Relaxed structures: Pt3Si on amorphous HfSiO4

The learned potential PET-MAD made the oxide and the electrode by melting and quenching. DFT then relaxed the atoms toward forces of 0.1 eV/Å.

A periodic stack of oxide and electrode (Hf19O76Pt62Si39), relaxed in r2SCAN:
196
Lattice="10.5 0 0 0 10.5 0 0 0 27.6018" pbc="T T T"
Si 10.288 1.769 0.39
O 2.203 9.306 0.392
O 7.237 7.485 0.494
Hf 9.232 8.59 0.527
O 5.182 9.264 0.986
O 9.809 6.862 1.117
O 3.958 6.785 1.31
O 5.898 5 1.409
Si 6.485 8.472 1.543
Hf 5.837 0.895 1.558
O 7.538 9.745 1.57
O 3.663 0.987 1.728
O 3.3 4.194 1.732
Hf 1.71 0.034 1.985
O 10.375 1.56 1.97
Si 4.359 5.387 1.974
O 10.229 9.546 1.951
O 8.721 4.671 2.062
Si 9.613 5.958 2.436
O 7.606 1.673 2.596
O 5.388 2.567 2.662
Hf 7.111 3.725 2.682
Hf 3.446 2.616 2.94
O 6.389 7.749 2.969
Hf 8.982 0.262 3.139
O 0.501 5.608 3.168
O 2.411 9.158 3.151
O 1.885 1.34 3.607
O 4.378 5.566 3.582
O 8.882 6.919 3.579
Si 7.598 7.805 4.102
O 8.01 9.333 4.227
O 6.817 4.683 4.293
O 9.982 0.501 4.74
Si 2.549 8.844 4.736
O 3.658 2.359 4.928
Si 3.854 6.147 5.001
Hf 0.677 6.258 5.016
O 3.76 7.767 4.975
Si 2.46 1.3 5.2
O 1.159 8.147 5.206
O 8.968 2.913 5.364
O 2.428 5.498 5.353
O 7.057 7.068 5.424
O 2.891 10.25 5.479
Si 6.571 5.535 5.655
O 4.993 5.617 6.049
O 9.877 5.369 6.134
O 1.367 1.788 6.267
Hf 9.951 1.428 6.448
Si 8.903 4.132 6.422
O 7.437 4.745 6.748
Pt 8.658 9.61 7.416
O 9.468 3.273 7.707
Pt 4.346 5.227 8.444
Pt 0.57 8.883 8.467
Pt 6.132 9.018 8.512
Pt 4.634 1.111 8.728
Pt 3.24 9.392 8.789
Pt 7.212 1.022 8.912
Pt 2.226 6.843 8.931
Pt 8.92 7.36 9.012
Si 8.741 2.892 9.192
Pt 9.926 0.724 9.251
Si 3.796 3.175 9.261
Pt 6.479 3.62 9.408
Pt 6.514 6.362 9.482
Si 4.481 7.545 9.489
Pt 1.951 1.66 9.559
Si 8.134 9.448 9.708
Si 0.252 6.311 10.154
Pt 1.934 4.402 10.331
Pt 8.75 4.976 10.329
Si 1.468 9.995 10.296
Pt 10.276 2.814 10.98
Pt 4.527 4.791 11.094
Pt 5.512 9.901 11.121
Pt 4.76 2 11.232
Pt 7.71 2.052 11.457
Pt 1.695 7.14 11.795
Pt 4.822 7.362 11.768
Pt 9.183 7.299 11.976
Pt 3.082 9.45 11.984
Pt 8.094 9.706 11.954
Pt 6.922 5.631 12.242
Pt 0.355 9.485 12.264
Pt 1.788 1.536 12.371
Si 2.865 3.705 12.463
Pt 0.117 5.037 12.505
Si 6.17 3.298 12.69
Pt 9.633 1.13 13.245
Pt 6.234 0.611 13.331
Pt 8.414 3.811 13.639
Pt 4.697 4.867 13.693
Si 0.312 3.098 13.829
Pt 6.847 7.898 13.807
Pt 4.015 2.039 13.872
Si 2.686 0.017 14.022
Si 8.72 6.213 14.046
Pt 3.389 7.451 14.169
Pt 2.097 4.797 14.4
Pt 0.606 7.252 14.396
Pt 9.135 9.209 14.61
Si 7.883 0.627 14.898
Pt 6.438 2.687 15.127
Pt 4.707 9.777 15.067
Pt 1.654 1.997 15.401
Pt 6.786 5.522 15.478
Pt 1.123 9.764 15.504
Pt 10.187 4.91 15.6
Si 5.38 7.509 15.621
Pt 9.26 2.315 15.813
Pt 3.986 5.589 16.165
Si 2.049 7.645 16.236
Pt 8.826 7.174 16.369
Pt 4.184 1.682 16.48
Si 5.431 3.842 16.907
Si 8.858 9.47 17.041
Pt 7.185 0.702 17.159
Pt 6.639 8.415 17.499
Si 4.974 10.15 17.54
Pt 3.959 7.977 17.699
Pt 10.306 0.8 17.851
Si 2.038 1.95 17.858
Pt 8.292 4.881 17.872
Si 10.285 6.044 17.916
Pt 0.374 8.397 17.933
Pt 0.396 3.633 18.013
Pt 2.39 10.175 17.963
Si 8.671 2.568 18.139
Pt 2.046 6.049 18.065
Pt 5.764 5.851 18.196
Pt 3.448 3.771 18.259
Pt 6.487 3.073 18.823
Pt 4.419 1.311 19.073
O 6.284 6.387 20.183
O 7.199 9.188 20.603
O 4.718 0.253 20.96
Si 6.92 7.635 20.962
O 2.884 6.153 21.432
O 5.552 3.983 21.581
Hf 4.81 5.891 21.673
O 8.252 7.061 21.71
O 2.165 10.222 21.806
Si 3.514 0.551 21.974
O 8.279 3.485 21.993
O 0.332 6.779 22.018
O 5.649 7.831 22.021
O 9.841 9.231 22.092
Hf 6.25 10.029 22.125
O 6.889 1.455 22.312
Si 6.694 3.147 22.289
O 3.239 2.084 22.373
O 1.242 4.291 22.369
Si 1.614 5.852 22.369
Si 9.561 7.673 22.378
O 0.159 1.653 22.886
Hf 0.705 10.186 23.093
O 4.337 10.335 23.32
Hf 8.867 2.357 23.469
Hf 1.83 2.845 23.528
O 4.667 5.754 23.607
O 7.223 9.2 23.73
O 6.767 3.355 23.928
O 1.922 6.222 23.952
O 9.361 7.659 24.069
O 1.356 8.861 24.453
O 2.271 0.867 24.609
Si 3.854 0.364 24.802
O 9.807 3.469 24.782
Si 7.915 8.206 24.767
O 2.677 3.828 24.963
O 10.189 0.248 25.052
O 7.866 1.375 25.136
O 4.809 1.538 25.236
Hf 3.66 5.536 25.217
O 7.375 6.866 25.412
Hf 0.716 7.074 25.368
Hf 6.229 2.759 25.791
Si 8.802 0.294 25.867
O 3.615 9.709 25.917
O 8.195 9.265 26.067
Si 9.45 4.181 26.21
O 5.199 4.433 26.199
O 10.103 5.636 26.151
Hf 1.498 10.059 26.203
O 4.942 6.953 26.343
O 2.404 6.882 26.396
O 7.821 4.233 26.483
O 0.108 8.576 26.688
Hf 6.524 5.877 26.913
O 9.141 0.695 27.407
O 10.048 3.23 27.391
O 1.192 1.119 27.481
Hf 3.728 8.088 27.498
O 6.288 1.797 27.591

A periodic stack of oxide and electrode (Hf19O76Pt62Si39), relaxed in r2SCAN:
196
Lattice="10.5 0 0 0 10.5 0 0 0 27.1834" pbc="T T T"
Hf 9.489 4.53 0.002
O 2.136 10.186 0.246
O 8.363 0.814 0.303
O 1.297 7.352 0.333
O 4.745 0.622 0.367
O 0.91 4.115 0.364
O 3.342 5.093 0.415
O 2.989 2.422 0.927
O 7.091 8.643 0.89
Hf 5.268 9.22 0.897
Si 2.356 3.971 1.014
Hf 0.739 9.177 1.124
Hf 8.17 7.128 1.452
Si 9.106 1.322 1.635
O 9.292 2.918 1.591
O 5.577 3.57 1.815
O 10.492 0.529 1.938
O 9.19 5.335 1.947
O 6.537 6.107 1.989
Hf 4.668 1.909 2.079
O 4.14 8.426 2.329
O 9.603 8.261 2.513
O 5.881 0.259 2.55
O 2.331 4.173 2.617
Si 6.045 4.806 2.796
O 8.284 1.122 3.023
O 1.913 9.701 2.999
Hf 9.191 3.985 3.439
Si 3.191 8.78 3.536
O 7.264 4.16 3.644
Si 7.07 0.206 3.653
O 4.818 5.193 3.802
O 7.544 9.165 3.855
Hf 0.763 0.576 4.006
O 4.277 1.995 4.014
O 0.614 2.654 3.954
Si 1.552 4.041 4.001
Si 9.076 8.627 4.046
O 0.377 5.157 4.125
O 2.49 7.543 4.318
O 3.988 9.643 4.652
O 9.93 9.844 4.657
O 9.059 7.284 4.922
O 6.745 0.938 5.039
O 2.676 4.16 5.145
Si 4.167 4.87 5.247
O 1.867 0.373 5.573
O 9.12 4.162 5.556
Hf 5.221 1.92 5.746
Si 2.616 7.228 5.926
Hf 9.952 5.927 6.017
Si 3.182 10.056 6.023
O 5.123 3.876 6.074
O 3.917 6.26 6.06
O 1.288 6.511 6.426
O 2.84 8.636 6.734
O 4.159 0.586 6.764
Pt 8.68 3.706 7.596
Si 6.438 7.695 7.925
Pt 7.596 1.138 8.341
Si 0.075 2.639 8.414
Pt 6.675 5.444 8.383
Pt 8.241 8.958 8.368
Pt 9.144 6.415 8.522
Pt 1.818 4.221 8.604
Pt 10.149 0.456 8.939
Pt 4.848 1.392 8.899
Pt 4.479 4.086 8.873
Pt 4.511 6.931 8.957
Pt 2.166 1.552 9.302
Si 0.806 6.136 9.526
Pt 5.813 9.435 9.504
Pt 7.488 3.381 9.94
Pt 10.354 8.364 9.977
Si 1.525 9.936 10.134
Pt 10.017 4.185 10.194
Si 6.595 1.18 10.466
Si 3.826 2.767 10.625
Pt 2.398 7.562 10.596
Si 6.744 5.424 10.832
Pt 8.395 10.114 10.952
Pt 8.126 7.308 11.067
Si 4.708 8.09 11.107
Pt 3.622 10.239 11.052
Pt 2.096 4.384 11.325
Pt 4.422 5.665 11.363
Pt 0.043 1.799 11.475
Pt 0.31 6.385 12.031
Pt 5.239 1.936 12.325
Pt 7.912 2.09 12.294
Pt 2.536 1.929 12.448
Pt 6.059 9.871 12.375
Pt 8.568 5.044 12.539
Pt 1.291 9.98 12.627
Si 0.071 3.815 12.651
Pt 6.104 7.213 12.817
Si 9.505 0.282 12.938
Pt 6.043 4.35 13.018
Pt 9.443 8.469 13.215
Pt 3.674 8.506 13.388
Pt 2.753 5.754 13.563
Si 1.369 7.775 13.667
Pt 1.468 3.585 14.483
Pt 4.177 3.002 14.563
Pt 7.174 8.944 14.703
Pt 3.234 0.405 14.752
Pt 5.875 0.784 14.767
Pt 8.473 1.034 14.804
Pt 9.269 3.628 14.79
Si 4.776 5.311 14.781
Pt 0.66 1.032 14.884
Pt 7.315 5.908 15.038
Pt 10.277 6.151 15.089
Pt 0.196 8.923 15.541
Pt 5.092 7.484 15.569
Pt 6.718 3.323 15.778
Pt 2.318 7.144 15.878
Si 8.667 7.703 15.908
Si 3.648 9.227 16.306
Si 3.284 2.032 16.556
Pt 3.255 4.53 16.561
Si 6.665 1.067 16.986
Si 0.111 0.446 17.132
Pt 1.036 2.683 17.079
Pt 8.38 9.769 17.227
Pt 8.812 2.031 17.321
Pt 9.424 4.582 17.425
Si 7.247 5.468 17.351
Si 0.447 6.534 17.402
Pt 5.381 9.7 17.817
Pt 2.544 0.167 17.896
Pt 8.681 7.2 18.149
Pt 4.848 1.798 18.243
Pt 0.527 8.821 18.168
Pt 5.503 4.293 18.316
Pt 5.783 7.122 18.254
Pt 3.113 7.973 18.399
Pt 1.56 4.898 18.579
Si 3.773 5.788 18.55
O 0.029 1.173 20.275
O 0.489 8.973 20.302
O 10.013 3.845 20.759
O 7.519 4.829 20.948
O 4.584 2.826 21.029
O 9.641 6.507 20.974
Si 10.446 10.291 21.099
Si 0.251 2.494 21.244
O 1.865 2.745 21.241
Si 9.049 5.044 21.365
Hf 5.714 4.379 21.635
O 8.97 9.727 21.569
Si 3.307 2.325 21.882
Hf 0.285 7.778 22.015
O 4.413 5.777 22.058
O 3.32 0.729 22.154
O 2.327 8.117 22.206
O 0.802 10.062 22.492
O 10.082 1.883 22.599
O 1.087 6.018 22.892
O 9.202 4.942 23.003
Hf 3.113 6.606 23.235
O 6.576 0.199 23.31
O 3.459 3.145 23.287
Hf 8.209 9.53 23.348
O 6.346 4.033 23.443
Hf 2.756 9.835 23.367
O 7.018 7.947 23.479
O 0.884 3.604 23.787
Si 0.125 4.989 23.769
O 9.797 8.124 23.81
O 4.324 8.236 23.838
Hf 0.347 1.776 24.427
Si 5.801 7.943 24.542
O 1.727 0.299 24.799
Si 5.904 0.312 24.76
O 9.047 0.343 24.774
O 4.287 0.457 24.786
Si 3.195 3.611 24.81
O 3.028 5.25 24.839
O 1.916 7.622 24.957
O 5.702 6.466 25.223
Hf 6.141 4.498 25.306
O 10.4 5.482 25.298
O 6.172 9.309 25.465
O 6.789 1.448 25.569
O 2.124 2.635 25.57
O 4.561 3.33 25.661
Hf 10.461 7.584 25.698
O 9.521 2.496 25.849
Si 8.377 1.299 25.941
Hf 3.08 1.018 26.425
O 7.639 4.192 26.463
Hf 2.932 6.732 26.56
O 4.241 8.084 26.84
O 10.034 9.157 26.792
O 9.011 6.608 26.928

A periodic stack of oxide and electrode (Hf19O76Pt62Si39), relaxed in r2SCAN:
196
Lattice="10.5 0 0 0 10.5 0 0 0 27.0052" pbc="T T T"
O 5.779 9.752 0.019
Hf 1.336 2.424 0.28
O 3.442 5.621 0.467
O 9.922 2.167 0.597
Hf 10.401 6.471 0.638
Si 2.269 9.202 0.739
O 1.343 7.884 0.787
O 8.284 9.952 0.926
O 5.604 7.335 1.193
Si 5.272 8.917 1.33
O 1.446 10.491 1.42
O 8.961 7.322 1.493
O 3.672 9.029 1.57
O 2.324 2.686 1.997
O 7.733 3.034 1.974
O 0.434 5.145 2.046
Hf 4.516 5.952 2.002
O 4.826 3.758 2.253
Hf 8.359 8.854 2.637
O 6.186 9.408 2.573
Si 6.427 3.652 2.728
O 4.514 1.301 2.898
Si 3.643 2.636 2.857
O 6.586 5.282 2.927
Si 0.802 10.445 2.976
O 10.21 9.287 3.115
O 0.078 1.353 3.318
O 3.384 6.586 3.443
Si 0.157 5.225 3.624
Hf 8.799 2.032 3.701
O 7.89 0.323 3.759
O 9.051 5.074 3.871
O 7.741 7.447 4.034
O 2.054 10.173 3.953
Hf 5.812 0.359 4.061
O 6.513 2.776 4.075
Si 7.642 5.877 4.163
O 0.813 6.588 4.225
O 3.318 3.159 4.361
O 0.815 3.988 4.478
O 4.548 9.486 4.639
Si 2.366 6.725 4.708
Si 3.027 9.627 5.123
Si 2.222 3.897 5.304
O 7.017 5.168 5.47
O 2.528 8.106 5.537
O 8.627 2.492 5.574
O 2.664 5.423 5.649
O 5.834 1.128 5.95
Hf 6.695 3.317 6.169
O 3.001 0.166 6.356
O 2.096 3.027 6.684
O 4.833 3.346 6.709
Hf 4.252 1.512 7.13
Pt 8.637 1.858 7.574
Pt 7.791 8.166 7.818
Pt 9.945 10.008 8.06
Pt 1.818 8.409 8.191
Si 1.802 3.401 8.305
Pt 8.733 5.709 8.3
Si 7.564 10.443 8.323
Pt 1.015 5.738 8.525
Pt 5.988 6.174 8.493
Si 10.05 7.755 8.539
Pt 5.457 8.853 8.878
Pt 10.119 3.536 9.143
Pt 7.144 3.687 9.09
Si 3.674 7.338 9.155
Pt 3.512 4.958 9.332
Pt 5.77 0.987 9.412
Pt 0.933 1.176 9.4
Pt 3.342 2.164 9.628
Pt 3.22 10.008 9.98
Pt 8.416 1.565 10.198
Si 5.193 3.473 10.279
Si 7.374 5.828 10.341
Pt 0.656 9.171 10.471
Pt 8.376 9.296 10.455
Pt 9.756 6.704 10.68
Si 1.573 5.708 10.809
Pt 5.209 6.755 11.084
Si 10.331 2.229 11.322
Pt 5.746 9.561 11.539
Pt 2.622 7.645 11.581
Pt 5.007 1.65 11.928
Pt 1.948 1.452 11.98
Pt 2.703 4.035 12.042
Pt 0.057 4.429 12.117
Pt 7.981 4.542 12.17
Pt 7.64 7.442 12.261
Pt 5.347 4.313 12.441
Pt 9.911 10.489 12.416
Pt 7.539 1.867 12.782
Pt 3.418 9.956 12.829
Si 7.608 9.896 12.884
Si 3.585 5.937 13.045
Si 1.143 8.928 13.095
Pt 10.194 6.944 13.278
Pt 4.911 7.837 13.513
Pt 10.279 2.347 13.851
Pt 3.5 2.27 14.127
Pt 6.852 5.899 14.259
Pt 5.626 0.624 14.488
Pt 1.567 0.449 14.599
Pt 1.64 4.261 14.618
Pt 2.093 7.061 14.658
Pt 9.378 4.73 14.938
Pt 7.093 8.596 14.852
Pt 8.711 0.233 14.969
Si 8.181 2.636 15.012
Pt 5.964 3.37 15.009
Pt 0.059 8.777 15.236
Pt 4.213 5.528 15.295
Si 8.852 7.045 15.292
Pt 3.675 9.296 15.376
Si 3.429 3.438 16.115
Si 4.938 0.186 16.796
Si 0.864 0.318 16.842
Pt 9.802 2.127 16.811
Si 0.625 4.152 16.836
Pt 6.406 5.425 16.779
Pt 0.388 6.497 16.824
Pt 7.089 1.322 16.903
Si 8.019 9.547 16.986
Pt 2.972 7.525 17.306
Pt 5.724 8.476 17.264
Pt 1.986 2.299 17.624
Pt 8.188 7.238 17.605
Pt 4.668 2.303 17.811
Pt 8.918 4.594 17.81
Pt 2.893 4.9 17.883
Pt 10.164 9.12 17.883
Pt 2.86 10.153 17.85
Si 6.876 3.406 17.954
Si 4.796 6.41 18.242
Pt 6.485 5.198 19.384
O 1.678 5.364 20.16
O 0.868 8.335 20.206
Si 0.995 6.756 20.645
O 6.401 9.993 20.717
O 3.667 0.352 20.779
O 9.074 9.636 20.8
O 9.96 6.339 20.901
O 1.009 0.223 21.195
O 2.27 2.63 21.236
Si 0.123 9.368 21.284
O 6.561 4.83 21.43
Si 4.9 9.969 21.406
Si 2.372 1.046 21.501
O 4.485 8.42 21.51
Si 7.652 9.24 21.46
Hf 8.312 5.747 21.728
O 7.459 7.634 21.697
Hf 1.922 4.453 22.027
O 1.915 6.873 22.047
O 3.761 5.138 22.21
O 9.055 4.036 22.545
O 10.495 8.682 22.749
O 8.471 1.336 22.846
O 5.081 0.165 22.873
Hf 5.425 4.414 23.026
Hf 3.914 7.245 22.993
O 7.475 9.589 23.072
O 2.554 0.942 23.194
O 0.37 2.366 23.179
Si 9.267 2.614 23.274
O 6.377 2.77 23.365
O 0.63 5.369 23.474
O 5.677 6.303 23.601
O 2.591 8.779 23.62
Hf 6.747 0.947 23.847
O 8.317 6.234 23.785
O 2.501 3.489 23.945
Hf 1.054 7.434 23.915
Hf 6.987 7.847 24.021
Si 1.705 2.085 24.057
O 5.065 8.56 24.368
O 2.812 6.447 24.604
Hf 3.744 10.068 24.633
Hf 9.629 5.082 24.798
O 8.995 3.059 24.86
O 4.818 4.127 25.038
O 4.9 1.298 25.142
O 1.471 1.463 25.495
O 10.462 6.821 25.545
O 7.594 0.754 25.721
O 7.674 8.587 25.675
Hf 2.933 4.809 25.756
Si 4.91 2.724 25.953
O 1.079 4.227 26.32
O 2.749 9.622 26.26
Si 7.393 9.888 26.622
O 3.457 2.891 26.654
O 8.922 4.863 26.719
O 6.253 2.906 26.807
Hf 8.298 2.936 26.866

A periodic stack of oxide and electrode (Hf19O76Pt62Si39), relaxed in r2SCAN:
196
Lattice="10.5 0 0 0 10.5 0 0 0 26.8619" pbc="T T T"
O 9.147 1.974 0.177
O 3.472 10.218 0.408
Hf 4.776 1.724 0.456
Si 0.223 1.878 0.496
O 6.537 2.619 0.522
O 9.775 6.745 0.543
O 0.676 0.332 0.664
Si 8.03 2.77 1.042
O 1.736 4.825 0.98
O 8.457 4.304 1.14
O 7.095 7.529 1.112
Hf 0.993 6.601 1.439
O 9.488 9.105 1.545
O 5.826 0.487 1.845
O 1.635 8.748 1.82
Si 3.202 9.477 1.837
O 3.477 2.197 1.878
Si 0.331 9.855 1.91
O 0.512 2.542 1.976
O 3.961 5.213 2.046
Hf 8.347 6.041 2.034
O 4.307 8.338 2.065
O 8.141 1.922 2.537
Hf 2.41 3.617 2.457
O 10.161 6 2.929
Si 6.728 1.107 3.008
O 3.109 10.486 3.076
O 0.247 0.096 3.32
Hf 5.778 8.323 3.406
O 7.396 5 3.483
Si 3.749 5.669 3.629
O 2.127 6.16 3.573
O 7.804 7.585 3.617
O 7.229 10.256 3.838
Hf 10.192 2.032 3.929
O 6.028 2.118 4.022
O 1.15 3.578 4.104
O 4.897 6.68 4.11
O 3.586 4.158 4.26
O 4.888 9.493 4.669
Si 3.539 10.398 4.659
O 9.355 3.8 4.783
Hf 0.406 5.45 4.798
Si 7.936 4.635 4.934
Si 8.653 7.656 5.011
O 10.23 8.045 5.04
O 9.165 0.592 5.3
O 3.754 1.393 5.322
O 2.344 9.571 5.346
O 0.986 1.488 5.365
Si 7.712 10.374 5.436
O 8.743 6.058 5.508
Hf 0.493 9.946 5.728
Hf 5.654 2.377 5.95
Hf 2.317 3.008 5.893
O 6.91 3.939 5.923
O 7.84 8.792 5.865
O 6.714 0.741 6.32
O 1.52 4.874 6.27
O 4.119 3.542 6.826
Pt 0.971 10.012 8.25
Pt 1.559 2.204 8.398
Si 4.128 4.098 8.415
Pt 3.525 0.397 8.571
Pt 1.858 4.933 8.58
Si 4.643 8.932 8.707
Pt 8.561 9.917 8.721
Pt 8.554 5.902 8.764
Pt 3.969 6.733 8.778
Pt 0.526 7.473 8.845
Pt 9.838 3.597 8.929
Si 9.98 1.195 8.983
Pt 5.96 2.46 9.126
Pt 6.63 7.782 9.182
Pt 6.016 5.171 9.299
Pt 6.143 10.423 9.742
Si 9.021 7.95 9.918
Si 7.782 3.685 9.964
Pt 2.673 8.758 10.052
Pt 3.521 2.576 10.244
Pt 0.941 0.223 10.934
Pt 1.133 3.733 10.943
Pt 2.184 6.288 10.952
Pt 9.221 1.782 11.148
Pt 10.002 5.951 11.115
Si 5.157 1.27 11.486
Pt 4.907 6.47 11.546
Si 3.587 4.454 11.649
Pt 7.394 5.348 11.715
Pt 7.138 8.028 11.882
Pt 9.7 8.907 11.962
Pt 4.657 9.423 12.007
Pt 6.959 2.773 12.065
Pt 7.389 0.124 12.351
Pt 2.915 1.066 12.619
Si 0.635 1.999 12.575
Pt 2.051 8.913 12.714
Si 0.711 6.965 12.839
Pt 9.553 3.812 13.139
Pt 2.178 3.708 13.404
Pt 5.19 4.368 13.432
Pt 8.9 6.624 13.547
Pt 3.002 6.452 13.639
Si 5.478 7.547 13.642
Pt 9.813 0.532 13.888
Pt 5.186 1.618 13.968
Pt 7.45 8.745 14.535
Si 7.41 0.693 14.661
Pt 7.39 3.091 14.822
Pt 0.191 8.517 14.758
Pt 4.71 9.577 14.776
Pt 0.651 5.689 14.962
Pt 1.827 0.205 15.12
Si 3.007 2.244 15.085
Si 2.595 8.442 15.115
Pt 6.756 6.073 15.171
Si 8.942 4.903 15.282
Pt 0.521 2.729 15.46
Pt 3.266 4.541 15.702
Si 5.541 4.183 15.909
Pt 4.365 7.112 15.941
Pt 8.888 1.187 16.56
Pt 4.134 0.941 16.691
Pt 9.001 8.958 16.775
Pt 6.604 10.42 16.801
Si 0.38 7.379 16.933
Pt 8.751 6.328 17.259
Pt 8.736 3.716 17.422
Pt 6.573 7.875 17.422
Pt 6.225 2.527 17.464
Pt 2.4 8.337 17.538
Pt 2.487 2.959 17.684
Pt 0.687 5.122 17.678
Pt 0.493 10.417 17.745
Si 0.123 2.35 17.783
Pt 6.221 5.214 17.958
Pt 3.312 5.485 18.254
Si 2.686 0.19 18.41
Si 4.592 7.34 18.426
Pt 4.7 9.619 18.659
Si 4.591 3.568 18.799
Pt 1.308 1.606 19.694
O 0.147 8.035 19.897
O 8.361 9.506 20.318
O 6.679 1.042 20.378
O 4.787 2.966 20.416
Si 9.826 9.133 20.799
Si 6.18 2.374 21.142
Si 0.705 7.218 21.22
O 5.885 9.149 21.244
Si 7.144 10.19 21.152
O 1.799 2.927 21.33
O 0.597 5.641 21.256
O 7.338 3.439 21.439
O 0.232 10.31 21.423
O 1.93 7.994 21.88
O 9.859 7.956 22.102
Hf 3.464 2.332 22.261
O 3.064 0.404 22.38
O 3.362 4.693 22.522
O 4.673 7.073 22.543
O 7.652 0.041 22.639
O 5.51 1.994 22.599
Si 5.759 8.279 22.619
Hf 1.248 4.415 22.682
Hf 1.585 9.787 22.84
O 7.202 7.647 22.892
Si 4.409 5.654 23.291
Hf 7.463 3.937 23.356
O 8.886 5.258 23.546
O 0.065 3.125 23.678
O 5.772 4.903 23.652
Hf 8.853 7.169 23.784
O 5.358 9.356 23.793
O 2.5 2.746 23.959
O 1.168 6.099 24.011
O 0.946 0.571 24.257
Hf 6.821 0.609 24.371
Si 1.06 2.155 24.52
O 7.569 2.398 24.508
O 2.498 8.546 24.493
O 3.651 6.078 24.738
Si 2.197 6.956 24.882
O 9.953 8.307 25.029
Hf 4.119 9.484 25.428
O 5.019 0.783 25.461
O 7.595 7.18 25.549
O 7.732 10.052 25.741
O 1.04 2.481 26.119
O 5.141 8.097 26.233
O 3.975 3.401 26.44
O 2.184 6.902 26.514
Si 6.331 7.066 26.582
Hf 8.806 8.607 26.566
O 5.707 5.622 26.747
Hf 3.769 5.211 26.838
